Relaxed structures: I-4 Ni3P(110) on I4/mmm WSi2(001)

3 cells of Ni3P(110) on 8 of WSi2(001), with [1-1-3] along [110]; the film is strained by +2.5% and −1.1% in the plane and −0.3% along its normal. The learned potential PET-MAD placed the film on the substrate, for up to three pairs of terminations. DFT then relaxed up to 6 Å on each side of the interface, with the rest of the substrate held and the rest of the film rigid, and the same atoms of each slab alone.

The interface (72 Ni, 24 P, 48 Si and 24 W atoms), relaxed in r2SCAN+rVV10:
168
Lattice="6.4072 6.4072 0 -6.4072 6.4072 0 0 0 35.84" pbc="T T F"
Si -1.596 1.6 6.509
Si -4.8 4.804 6.509
Si -1.596 4.804 6.509
Si 1.607 4.804 6.509
Si -4.8 8.007 6.509
Si -1.596 8.007 6.509
Si 1.607 8.007 6.509
Si -1.596 11.211 6.509
W -3.201 3.203 7.786
W 0.003 3.203 7.786
W -6.405 6.407 7.786
W -3.201 6.407 7.786
W 0.003 6.407 7.786
W 3.206 6.407 7.786
W -3.201 9.61 7.786
W 0.003 9.61 7.786
Si -1.598 1.6 9.037
Si -4.802 4.804 9.037
Si -1.598 4.804 9.037
Si 1.605 4.804 9.037
Si -4.802 8.007 9.037
Si -1.598 8.007 9.037
Si 1.605 8.007 9.037
Si -1.598 11.211 9.037
Si -3.202 3.203 10.342
Si 0.001 3.203 10.342
Si -6.406 6.406 10.342
Si -3.202 6.406 10.342
Si 0.001 6.406 10.342
Si 3.205 6.406 10.342
Si -3.202 9.61 10.342
Si 0.001 9.61 10.342
W -1.602 1.602 11.632
W 1.602 1.602 11.632
W -4.805 4.805 11.632
W -1.602 4.805 11.632
W 1.602 4.805 11.632
W 4.805 4.805 11.632
W -1.602 8.009 11.632
W 1.602 8.009 11.632
Si -0.013 3.21 12.923
Si 3.202 3.203 12.931
Si -3.206 6.412 12.917
Si 0.011 6.407 12.937
Si 3.2 6.413 12.933
Si 6.398 6.403 12.932
Si 0.018 9.609 12.947
Si 3.2 9.601 12.931
Si 1.569 1.616 14.213
Si -1.604 4.849 14.242
Si 1.62 4.802 14.231
Si -1.55 8.037 14.242
Si 4.791 7.992 14.243
Si 1.601 11.207 14.236
Si 1.582 8.007 14.339
Si -1.613 11.164 14.269
W -3.214 6.485 15.446
W -3.199 3.207 15.535
W -0.011 3.233 15.501
W -0.016 6.373 15.509
W 3.215 6.372 15.519
W -3.205 9.574 15.538
W -0.015 12.783 15.505
W 0.009 9.62 15.57
Si 1.426 1.629 16.696
Si -4.64 4.92 16.704
Si -1.521 1.668 16.787
Si -1.719 4.824 16.819
Si 1.616 4.753 16.752
Si -1.551 7.913 16.766
Si 4.665 4.836 16.866
Si 2.229 8.101 17.275
Ni 0.239 7.245 18.233
Ni -3.371 8.114 18.156
Ni 0.151 11.52 18.208
Ni 2.763 6.11 18.332
Ni 0.186 2.884 18.366
Ni -3.521 3.91 18.366
Ni -1.287 9.476 18.466
P -5.431 7.154 18.917
Ni 5.047 7.298 18.86
P 0.925 4.987 18.969
Ni -1.316 5.105 18.962
P 0.884 9.426 18.965
P 4.523 5.13 19.38
P -1.768 7.245 19.419
P -1.812 2.964 19.477
Ni 2.723 3.861 19.635
Ni -3.672 6.093 19.698
Ni 2.647 8.223 19.674
Ni -0.086 8.266 20.536
Ni -0.066 12.481 20.57
Ni 1.305 1.867 20.73
Ni -0.003 3.898 20.652
Ni 1.25 6.194 20.743
Ni 1.296 10.467 20.786
Ni -2.752 4.031 21.122
Ni 3.624 6.172 21.083
Ni -2.746 8.276 21.084
Ni -1.452 10.378 21.186
Ni -1.44 1.829 21.288
Ni -1.413 6.109 21.278
Ni 2.234 3.944 22.031
Ni -4.182 6.089 22.069
Ni 2.214 8.228 22.066
P 0.318 0.837 22.393
P 0.329 5.12 22.415
P 0.311 9.391 22.392
P 3.951 4.958 22.936
P -2.463 2.824 22.978
Ni -0.066 2.991 23.017
P -2.451 7.102 22.966
Ni -0.069 7.285 22.996
Ni -0.088 11.533 22.982
Ni 2.116 6.123 23.335
Ni -4.288 8.262 23.334
Ni -1.842 4.938 23.386
Ni 4.558 7.06 23.38
Ni -1.834 9.229 23.354
Ni 2.106 10.401 23.353
Ni 0.276 0.684 24.656
Ni 2.75 4.002 24.718
Ni 0.276 4.955 24.656
Ni -3.657 6.138 24.718
Ni 2.75 8.274 24.718
Ni 0.276 9.227 24.656
Ni -1.436 2.968 25.021
Ni 4.971 5.104 25.021
Ni -1.436 7.239 25.021
P 0.907 2.836 25.099
P 0.907 7.108 25.099
P 0.907 11.379 25.099
P -1.859 5.128 25.605
P 4.548 7.264 25.605
P -1.859 9.4 25.605
Ni -3.762 3.947 25.946
Ni 2.645 6.083 25.946
Ni -3.762 8.219 25.946
Ni -0.076 1.862 26.851
Ni -0.076 6.134 26.851
Ni -0.076 10.405 26.851
Ni 1.207 3.984 26.988
Ni -5.2 6.119 26.988
Ni 1.208 8.255 26.988
Ni -1.454 3.971 27.311
Ni 3.631 3.991 27.265
Ni -2.776 6.127 27.265
Ni 4.954 6.107 27.311
Ni -1.454 8.242 27.311
Ni 3.631 8.262 27.265
Ni 2.338 6.003 28.318
Ni -4.069 8.139 28.318
Ni 2.338 10.274 28.318
P 0.492 2.836 28.833
P 0.492 7.107 28.833
P 0.492 11.379 28.833
Ni -0.095 0.705 29.114
Ni -0.095 4.976 29.114
Ni -0.095 9.248 29.114
P -2.314 4.915 29.194
P 4.093 7.05 29.194
P -2.314 9.186 29.194
Ni -1.641 2.763 29.361
Ni 2.282 3.93 29.352
Ni 4.766 4.899 29.361
Ni -4.125 6.066 29.352
Ni -1.641 7.035 29.361
Ni 2.282 8.201 29.352

The strained slab of I-4 Ni3P(110) alone (72 Ni and 24 P atoms), relaxed in r2SCAN+rVV10:
96
Lattice="6.4072 6.4072 0 -6.4072 6.4072 0 0 0 24" pbc="T T F"
Ni 0.114 2.775 6.657
Ni -3.8 3.942 6.655
Ni 2.608 6.078 6.655
Ni 0.114 7.046 6.657
Ni -3.8 8.214 6.654
Ni 0.114 11.318 6.657
P 0.801 4.918 6.792
P -5.607 7.054 6.792
P 0.801 9.189 6.792
Ni -1.408 4.97 6.905
Ni 4.999 7.106 6.905
Ni -1.408 9.241 6.905
P -2.021 2.829 7.146
P 4.387 4.964 7.145
P -2.021 7.1 7.145
Ni 2.547 3.869 7.681
Ni -3.86 6.005 7.681
Ni 2.547 8.14 7.682
Ni 1.242 1.863 8.741
Ni -0.051 3.984 8.701
Ni 1.242 6.134 8.741
Ni -0.05 8.255 8.701
Ni 1.242 10.406 8.741
Ni -0.051 12.527 8.701
Ni -2.735 3.993 9.005
Ni 3.672 6.128 9.005
Ni -2.735 8.264 9.005
Ni -1.43 1.873 9.13
Ni -1.43 6.144 9.13
Ni -1.43 10.416 9.13
Ni 2.271 3.929 10.061
Ni -4.136 6.064 10.061
Ni 2.271 8.2 10.061
P 0.38 0.835 10.42
P 0.38 5.106 10.42
P 0.38 9.378 10.42
P -2.407 2.837 10.881
P 4 4.973 10.881
P -2.407 7.109 10.881
Ni -0.063 2.952 10.994
Ni -0.063 7.223 10.994
Ni -0.063 11.495 10.994
Ni -1.806 4.956 11.313
Ni 2.159 6.117 11.34
Ni 4.601 7.092 11.313
Ni -4.248 8.252 11.34
Ni -1.806 9.228 11.313
Ni 2.159 10.388 11.34
Ni 0.29 0.68 12.63
Ni 0.29 4.951 12.63
Ni 0.29 9.223 12.63
Ni 2.764 3.998 12.691
Ni -3.644 6.134 12.691
Ni 2.764 8.269 12.691
Ni -1.423 2.964 12.995
Ni 4.984 5.099 12.995
Ni -1.423 7.235 12.995
P 0.921 2.832 13.073
P 0.921 7.103 13.073
P 0.921 11.375 13.073
P -1.846 5.124 13.578
P 4.561 7.26 13.578
P -1.846 9.396 13.578
Ni -3.748 3.943 13.919
Ni 2.659 6.079 13.919
Ni -3.748 8.215 13.919
Ni -0.063 1.858 14.825
Ni -0.063 6.13 14.825
Ni -0.063 10.401 14.825
Ni 1.221 3.979 14.962
Ni -5.186 6.115 14.962
Ni 1.221 8.251 14.962
Ni 3.645 3.987 15.239
Ni -2.762 6.122 15.239
Ni 3.645 8.258 15.239
Ni -1.44 3.967 15.284
Ni 4.967 6.103 15.284
Ni -1.44 8.238 15.284
Ni 2.352 5.999 16.292
Ni -4.055 8.134 16.292
Ni 2.352 10.27 16.292
P 0.506 2.832 16.807
P 0.506 7.103 16.807
P 0.506 11.375 16.807
Ni -0.082 0.701 17.088
Ni -0.082 4.972 17.088
Ni -0.082 9.244 17.088
P -2.3 4.91 17.168
P 4.107 7.046 17.168
P -2.3 9.182 17.168
Ni -1.628 2.759 17.335
Ni 2.295 3.926 17.325
Ni 4.779 4.895 17.335
Ni -4.112 6.061 17.325
Ni -1.628 7.031 17.335
Ni 2.295 8.197 17.325
